Relaxed crystal structures

Cu5TeS4 (I4/mmm), relaxed in r2SCAN+rVV10:
{"group": "I4/mmm", "cell": {"a": 3.55, "c": 24.67}, "sites": [["Cu", "2a", 0, 0, 0], ["Cu", "4e", 0, 0, 0.2011], ["Cu", "4e", 0, 0, 0.3921], ["Te", "2b", 0, 0, 0.5], ["S", "4e", 0, 0, 0.1058], ["S", "4e", 0, 0, 0.2968]]}

Cu5TeS4 (P-3m1), relaxed in r2SCAN+rVV10:
{"group": "P-3m1", "cell": {"a": 3.81, "c": 28.574}, "sites": [["Te", "2c", 0, 0, 0.0481], ["Cu", "2d", "1/3", "2/3", 0.0907], ["S", "2d", "1/3", "2/3", 0.168], ["Cu", "2d", "2/3", "1/3", 0.1581], ["Cu", "2d", "1/3", "2/3", 0.2495], ["S", "2c", 0, 0, 0.271], ["S", "2c", 0, 0, 0.3448], ["Cu", "2d", "2/3", "1/3", 0.368], ["S", "2d", "2/3", "1/3", 0.447], ["Cu", "2d", "1/3", "2/3", 0.4663]]}

Cu5TeS4 (P-3m1), relaxed in r2SCAN+rVV10:
{"group": "P-3m1", "cell": {"a": 3.723, "c": 29.774}, "sites": [["Te", "2d", "1/3", "2/3", 0.0578], ["Cu", "2d", "2/3", "1/3", 0.1028], ["Cu", "2d", "1/3", "2/3", 0.152], ["S", "2d", "2/3", "1/3", 0.1787], ["Cu", "2d", "2/3", "1/3", 0.2543], ["S", "2c", 0, 0, 0.2775], ["S", "2c", 0, 0, 0.3483], ["Cu", "2d", "1/3", "2/3", 0.3719], ["S", "2d", "1/3", "2/3", 0.4475], ["Cu", "2d", "2/3", "1/3", 0.4695]]}

Cu5TeS4 (P-3m1), relaxed in r2SCAN+rVV10:
{"group": "P-3m1", "cell": {"a": 3.747, "c": 88.222}, "sites": [["Te", "2d", "1/3", "2/3", 0.0194], ["Cu", "2d", "2/3", "1/3", 0.0345], ["Cu", "2d", "1/3", "2/3", 0.0511], ["S", "2d", "2/3", "1/3", 0.06], ["Cu", "2d", "2/3", "1/3", 0.0855], ["S", "2c", 0, 0, 0.0932], ["S", "2c", 0, 0, 0.117], ["Cu", "2d", "1/3", "2/3", 0.1249], ["S", "2d", "1/3", "2/3", 0.1513], ["Cu", "2d", "2/3", "1/3", 0.1513], ["Cu", "2d", "1/3", "2/3", 0.1777], ["S", "2c", 0, 0, 0.1856], ["S", "2c", 0, 0, 0.2094], ["Cu", "2d", "2/3", "1/3", 0.2171], ["S", "2d", "2/3", "1/3", 0.2426], ["Cu", "2d", "1/3", "2/3", 0.2515], ["Cu", "2d", "2/3", "1/3", 0.2681], ["Te", "2d", "1/3", "2/3", 0.2831], ["Te", "2d", "2/3", "1/3", 0.322], ["Cu", "2d", "1/3", "2/3", 0.337], ["Cu", "2d", "2/3", "1/3", 0.3537], ["S", "2d", "1/3", "2/3", 0.3626], ["Cu", "2d", "1/3", "2/3", 0.3881], ["S", "2c", 0, 0, 0.3958], ["S", "2c", 0, 0, 0.4196], ["Cu", "2d", "2/3", "1/3", 0.4275], ["S", "2d", "2/3", "1/3", 0.4539], ["Cu", "2d", "1/3", "2/3", 0.4538], ["Cu", "2d", "2/3", "1/3", 0.4802], ["S", "2c", 0, 0, 0.4881]]}

Cu5TeS4 (R-3m), relaxed in r2SCAN+rVV10:
{"group": "R-3m", "cell": {"a": 3.702, "c": 90.963}, "sites": [["Te", "6c", 0, 0, 0.6852], ["Cu", "6c", 0, 0, 0.3666], ["Cu", "6c", 0, 0, 0.716], ["S", "6c", 0, 0, 0.3915], ["Cu", "6c", 0, 0, 0.4165], ["S", "6c", 0, 0, 0.0904], ["Cu", "6c", 0, 0, 0.1152], ["S", "6c", 0, 0, 0.7892], ["Cu", "6c", 0, 0, 0.8136], ["S", "6c", 0, 0, 0.4885]]}

Cu5TeS4 (R3m), relaxed in r2SCAN+rVV10:
{"group": "R3m", "cell": {"a": 3.731, "c": 45.131}, "sites": [["Te", "3a", 0, 0, 0.6667], ["Cu", "3a", 0, 0, 0.3631], ["Cu", "3a", 0, 0, 0.7288], ["S", "3a", 0, 0, 0.4132], ["Cu", "3a", 0, 0, 0.4632], ["S", "3a", 0, 0, 0.145], ["S", "3a", 0, 0, 0.1916], ["Cu", "3a", 0, 0, 0.8751], ["Cu", "3a", 0, 0, 0.2634], ["S", "3a", 0, 0, 0.9255]]}

CuS (P-3m1), relaxed in r2SCAN+rVV10:
{"group": "P-3m1", "cell": {"a": 3.687, "c": 17.356}, "sites": [["S", "2d", "1/3", "2/3", 0.0884], ["Cu", "2d", "2/3", "1/3", 0.1232], ["Cu", "2d", "1/3", "2/3", 0.2229], ["S", "2d", "2/3", "1/3", 0.2689], ["Cu", "2d", "2/3", "1/3", 0.3973], ["S", "2c", 0, 0, 0.4389]]}

Cu5TeS4 (R-3m), relaxed in r2SCAN+rVV10:
{"group": "R-3m", "cell": {"a": 3.715, "c": 89.723}, "sites": [["Te", "6c", 0, 0, 0.686], ["Cu", "6c", 0, 0, 0.3677], ["Cu", "6c", 0, 0, 0.7172], ["S", "6c", 0, 0, 0.3929], ["Cu", "6c", 0, 0, 0.4181], ["S", "6c", 0, 0, 0.7593], ["S", "6c", 0, 0, 0.7826], ["Cu", "6c", 0, 0, 0.124], ["S", "6c", 0, 0, 0.1491], ["Cu", "6c", 0, 0, 0.8236]]}

Cu5TeS4 (P-3m1), relaxed in r2SCAN+rVV10:
{"group": "P-3m1", "cell": {"a": 3.718, "c": 90.067}, "sites": [["S", "2c", 0, 0, 0.0117], ["Cu", "2d", "2/3", "1/3", 0.0194], ["S", "2d", "2/3", "1/3", 0.0444], ["Cu", "2d", "1/3", "2/3", 0.0533], ["Cu", "2d", "2/3", "1/3", 0.0695], ["Te", "2d", "1/3", "2/3", 0.0844], ["Te", "2d", "2/3", "1/3", 0.1233], ["Cu", "2d", "1/3", "2/3", 0.1382], ["Cu", "2d", "2/3", "1/3", 0.1544], ["S", "2d", "1/3", "2/3", 0.1633], ["Cu", "2d", "1/3", "2/3", 0.1883], ["S", "2c", 0, 0, 0.1961], ["S", "2c", 0, 0, 0.2194], ["Cu", "2d", "2/3", "1/3", 0.2276], ["S", "2d", "2/3", "1/3", 0.2523], ["Cu", "2d", "1/3", "2/3", 0.2592], ["S", "2d", "1/3", "2/3", 0.2848], ["Cu", "2c", 0, 0, 0.2919], ["Cu", "2d", "1/3", "2/3", 0.3115], ["S", "2c", 0, 0, 0.3186], ["Cu", "2c", 0, 0, 0.3442], ["S", "2d", "2/3", "1/3", 0.351], ["Cu", "2d", "2/3", "1/3", 0.3758], ["S", "2d", "1/3", "2/3", 0.384], ["S", "2d", "1/3", "2/3", 0.4073], ["Cu", "2c", 0, 0, 0.4151], ["S", "2c", 0, 0, 0.4401], ["Cu", "2d", "2/3", "1/3", 0.449], ["Cu", "2c", 0, 0, 0.4652], ["Te", "2d", "2/3", "1/3", 0.4801]]}

Cu5TeS4 (I-4m2), relaxed in r2SCAN+rVV10:
{"group": "I-4m2", "cell": {"a": 3.721, "c": 26.452}, "sites": [["Te", "2a", 0, 0, 0], ["Cu", "4f", 0, 0.5, 0.0646], ["S", "4e", 0, 0, 0.6091], ["Cu", "4f", 0, 0.5, 0.6566], ["S", "4e", 0, 0, 0.2034], ["Cu", "2c", 0, 0.5, 0.25]]}

Cu5TeS4 (I-4), relaxed in r2SCAN+rVV10:
{"group": "I-4", "cell": {"a": 8.345, "c": 5.26}, "sites": [["Te", "2a", 0, 0, 0], ["S", "8g", 0.1978, 0.4029, 0.0044], ["Cu", "2c", 0, 0.5, 0.25], ["Cu", "8g", 0.2213, 0.8889, 0.2749]]}

Cu5TeS4 (R-3m), relaxed in r2SCAN+rVV10:
{"group": "R-3m", "cell": {"a": 3.741, "c": 88.612}, "sites": [["Cu", "6c", 0, 0, 0.3408], ["Te", "6c", 0, 0, 0.6891], ["Cu", "6c", 0, 0, 0.7199], ["S", "6c", 0, 0, 0.0586], ["Cu", "6c", 0, 0, 0.0839], ["S", "6c", 0, 0, 0.4255], ["S", "6c", 0, 0, 0.4492], ["Cu", "6c", 0, 0, 0.7904], ["S", "6c", 0, 0, 0.8159], ["Cu", "6c", 0, 0, 0.1562]]}

Cu5TeS4 (P-3m1), relaxed in r2SCAN+rVV10:
{"group": "P-3m1", "cell": {"a": 3.72, "c": 120.371}, "sites": [["Cu", "2d", "2/3", "1/3", 0.0053], ["Te", "2d", "1/3", "2/3", 0.0167], ["Te", "2d", "2/3", "1/3", 0.0462], ["Cu", "2d", "1/3", "2/3", 0.0576], ["Cu", "2d", "2/3", "1/3", 0.0682], ["Te", "2d", "1/3", "2/3", 0.0796], ["Te", "2c", 0, 0, 0.1094], ["Cu", "2d", "1/3", "2/3", 0.1206], ["Cu", "2c", 0, 0, 0.1327], ["S", "2d", "1/3", "2/3", 0.1394], ["Cu", "2d", "1/3", "2/3", 0.1581], ["S", "2d", "2/3", "1/3", 0.1639], ["S", "2d", "2/3", "1/3", 0.1814], ["Cu", "2c", 0, 0, 0.1875], ["S", "2c", 0, 0, 0.206], ["Cu", "2d", "1/3", "2/3", 0.2111], ["S", "2d", "1/3", "2/3", 0.2303], ["Cu", "2d", "2/3", "1/3", 0.2356], ["Cu", "2d", "1/3", "2/3", 0.2502], ["S", "2d", "2/3", "1/3", 0.2555], ["Cu", "2d", "2/3", "1/3", 0.2747], ["S", "2c", 0, 0, 0.2798], ["Cu", "2c", 0, 0, 0.2983], ["S", "2d", "1/3", "2/3", 0.3044], ["S", "2d", "1/3", "2/3", 0.3218], ["Cu", "2d", "2/3", "1/3", 0.328], ["S", "2d", "2/3", "1/3", 0.3465], ["Cu", "2c", 0, 0, 0.3516], ["S", "2c", 0, 0, 0.3708], ["Cu", "2d", "1/3", "2/3", 0.3761], ["Cu", "2c", 0, 0, 0.3907], ["S", "2d", "1/3", "2/3", 0.396], ["Cu", "2d", "1/3", "2/3", 0.4152], ["S", "2d", "2/3", "1/3", 0.4203], ["Cu", "2d", "2/3", "1/3", 0.4388], ["S", "2c", 0, 0, 0.4449], ["S", "2c", 0, 0, 0.4624], ["Cu", "2d", "1/3", "2/3", 0.4683], ["S", "2d", "1/3", "2/3", 0.487], ["Cu", "2d", "2/3", "1/3", 0.4925]]}

Cu5TeS4 (Pm), relaxed in r2SCAN:
{"group": "Pm", "cell": {"a": 6.702, "b": 3.783, "c": 14.647, "beta": 98.5}, "sites": [["Te", "1a", 0.0227, 0, 0.068], ["S", "1a", 0.9709, 0, 0.8982], ["S", "1b", 0.5326, 0.5, 0.0732], ["Te", "1b", 0.4811, 0.5, 0.9041], ["Cu", "1a", 0.6879, 0, 0.1306], ["Cu", "1b", 0.2471, 0.5, 0.134], ["S", "1a", 0.7654, 0, 0.2826], ["S", "1b", 0.2658, 0.5, 0.2848], ["Cu", "1a", 0.4498, 0, 0.3233], ["Cu", "1b", 0.9457, 0.5, 0.3224], ["S", "1a", 0.5031, 0, 0.4833], ["S", "1b", 1.0015, 0.5, 0.4827], ["Cu", "1a", 0.1833, 0, 0.5176], ["Cu", "1b", 0.6849, 0.5, 0.5216], ["Cu", "1a", 0.5567, 0, 0.6512], ["Cu", "1b", 0.0538, 0.5, 0.6498], ["S", "1a", 0.2375, 0, 0.6877], ["S", "1b", 0.7378, 0.5, 0.6897], ["Cu", "1a", 0.2581, 0, 0.8408], ["Cu", "1b", 0.8169, 0.5, 0.8448]]}

Cu5TeS4 (Pc), relaxed in r2SCAN:
{"group": "Pc", "cell": {"a": 14.631, "b": 7.657, "c": 6.631, "beta": 98.71}, "sites": [["Te", "2a", 0.068, 0.8725, 0.0227], ["S", "2a", 0.8984, 0.8852, 0.9628], ["S", "2a", 0.0678, 0.3847, 0.0205], ["Te", "2a", 0.8987, 0.3719, 0.9612], ["Cu", "2a", 0.131, 0.8477, 0.689], ["Cu", "2a", 0.1276, 0.3974, 0.7281], ["S", "2a", 0.2821, 0.874, 0.7566], ["S", "2a", 0.2795, 0.3746, 0.7582], ["Cu", "2a", 0.3204, 0.8755, 0.4357], ["Cu", "2a", 0.3195, 0.3766, 0.439], ["S", "2a", 0.4811, 0.8747, 0.4915], ["S", "2a", 0.4795, 0.3751, 0.4916], ["Cu", "2a", 0.5175, 0.8753, 0.1701], ["Cu", "2a", 0.5171, 0.3751, 0.1713], ["Cu", "2a", 0.6482, 0.8763, 0.5456], ["Cu", "2a", 0.6478, 0.3753, 0.5478], ["S", "2a", 0.6873, 0.8744, 0.2262], ["S", "2a", 0.6854, 0.3744, 0.2266], ["Cu", "2a", 0.8419, 0.897, 0.256], ["Cu", "2a", 0.8391, 0.3483, 0.2962]]}

Cu5TeS4 (P1), relaxed in r2SCAN:
{"group": "P1", "cell": {"a": 6.611, "b": 6.622, "c": 14.672, "alpha": 85.75, "beta": 98.87, "gamma": 120.03}, "sites": [["S", "1a", 0.0247, 0, 0.074], ["S", "1a", 0.9746, -0.0015, 0.9258], ["Te", "1a", 0.3574, 0.6656, 0.0827], ["S", "1a", 0.3013, 0.6647, 0.914], ["S", "1a", 0.6927, 0.3371, 0.0859], ["Te", "1a", 0.6366, 0.3343, 0.918], ["Cu", "1a", 0.7435, 0.0314, 0.127], ["Cu", "1a", 0.0157, 0.6752, 0.1387], ["Cu", "1a", 0.3701, 0.2982, 0.1385], ["Te", "1a", 0.7663, -0.0005, 0.2982], ["S", "1a", 0.0896, 0.6654, 0.2925], ["S", "1a", 0.4236, 0.3251, 0.2923], ["Cu", "1a", 0.4113, -0.0054, 0.3478], ["Cu", "1a", 0.1514, 0.3725, 0.348], ["Cu", "1a", 0.7733, 0.6256, 0.348], ["S", "1a", 0.4926, -0.0027, 0.5049], ["S", "1a", 0.1633, 0.3302, 0.5044], ["S", "1a", 0.8282, 0.6594, 0.505], ["Cu", "1a", 0.1715, -0.0051, 0.5441], ["Cu", "1a", 0.5094, 0.6662, 0.5423], ["Cu", "1a", 0.8434, 0.3276, 0.5444], ["Cu", "1a", 0.5527, 0.0003, 0.6728], ["Cu", "1a", 0.2252, 0.3349, 0.673], ["Cu", "1a", 0.888, 0.6624, 0.6732], ["S", "1a", 0.2327, -0.0009, 0.7119], ["S", "1a", 0.5701, 0.6691, 0.7113], ["S", "1a", 0.9028, 0.331, 0.7122], ["Cu", "1a", 0.2511, 0.9685, 0.8671], ["Cu", "1a", 0.9816, 0.3242, 0.8678], ["Cu", "1a", 0.6256, 0.7025, 0.8667]]}

Cu5TeS4 (Pc), relaxed in r2SCAN+rVV10:
{"group": "Pc", "cell": {"a": 14.567, "b": 7.619, "c": 6.603, "beta": 98.7}, "sites": [["Te", "2a", 0.068, 0.8725, 0.0227], ["S", "2a", 0.898, 0.8857, 0.9636], ["S", "2a", 0.0666, 0.3851, 0.0199], ["Te", "2a", 0.8972, 0.3719, 0.9614], ["Cu", "2a", 0.1303, 0.8469, 0.6883], ["Cu", "2a", 0.1267, 0.3978, 0.7282], ["S", "2a", 0.2816, 0.8739, 0.7571], ["S", "2a", 0.2788, 0.3744, 0.7584], ["Cu", "2a", 0.3194, 0.8756, 0.4363], ["Cu", "2a", 0.3183, 0.3767, 0.4392], ["S", "2a", 0.4798, 0.8747, 0.4906], ["S", "2a", 0.4782, 0.3751, 0.4906], ["Cu", "2a", 0.5169, 0.8752, 0.1695], ["Cu", "2a", 0.5164, 0.3751, 0.1709], ["Cu", "2a", 0.647, 0.8765, 0.5443], ["Cu", "2a", 0.6467, 0.3754, 0.5463], ["S", "2a", 0.6866, 0.8742, 0.2254], ["S", "2a", 0.6847, 0.3743, 0.2253], ["Cu", "2a", 0.8412, 0.8972, 0.2561], ["Cu", "2a", 0.8383, 0.3476, 0.2972]]}

Cu5TeS4 (P-3m1), relaxed in HSE06+D3:
{"group": "P-3m1", "cell": {"a": 3.682, "c": 29.593}, "sites": [["Te", "2d", "1/3", "2/3", 0.0538], ["Cu", "2d", "2/3", "1/3", 0.1007], ["Cu", "2d", "1/3", "2/3", 0.1513], ["S", "2d", "2/3", "1/3", 0.1767], ["Cu", "2d", "2/3", "1/3", 0.2525], ["S", "2c", 0, 0, 0.277], ["S", "2c", 0, 0, 0.3461], ["Cu", "2d", "1/3", "2/3", 0.3713], ["S", "2d", "1/3", "2/3", 0.4467], ["Cu", "2d", "2/3", "1/3", 0.47]]}

Cu5TeS4 (P-3m1), relaxed in HSE06+D3:
{"group": "P-3m1", "cell": {"a": 3.793, "c": 28.348}, "sites": [["Te", "2c", 0, 0, 0.0467], ["Cu", "2d", "1/3", "2/3", 0.0896], ["S", "2d", "1/3", "2/3", 0.1669], ["Cu", "2d", "2/3", "1/3", 0.1595], ["Cu", "2d", "1/3", "2/3", 0.2486], ["S", "2c", 0, 0, 0.271], ["S", "2c", 0, 0, 0.3435], ["Cu", "2d", "2/3", "1/3", 0.3673], ["S", "2d", "2/3", "1/3", 0.4465], ["Cu", "2d", "1/3", "2/3", 0.4677]]}

Cu5TeS4 (P-1), relaxed in r2SCAN+rVV10:
{"group": "P-1", "cell": {"a": 6.606, "b": 10.091, "c": 12.042, "alpha": 107.38, "beta": 90.04, "gamma": 108.99}, "sites": [["Cu", "2i", 0.023, 0.3538, 0.4126], ["Cu", "2i", 0.1062, 0.5045, 0.8206], ["Cu", "2i", 0.1086, 0.8723, 0.1673], ["Cu", "2i", 0.1811, 0.0442, 0.5831], ["Cu", "2i", 0.2193, 0.7614, 0.4176], ["Cu", "2i", 0.2651, 0.2441, 0.1755], ["Cu", "2i", 0.2877, 0.9528, 0.831], ["Cu", "2i", 0.3792, 0.4448, 0.587], ["Cu", "2i", 0.4224, 0.1524, 0.4149], ["Cu", "2i", 0.4705, 0.3073, 0.8241], ["Te", "2i", 0.2254, 0.4449, 0.1052], ["Te", "2i", 0.3776, 0.7601, 0.8954], ["S", "2i", 0.0137, 0.0277, 0.0937], ["S", "2i", 0.0527, 0.4597, 0.6286], ["S", "2i", 0.1407, 0.9393, 0.3655], ["S", "2i", 0.1717, 0.3432, 0.892], ["S", "2i", 0.2537, 0.8624, 0.6342], ["S", "2i", 0.3481, 0.3368, 0.3684], ["S", "2i", 0.4191, 0.8437, 0.1085], ["S", "2i", 0.4597, 0.2616, 0.6298]]}
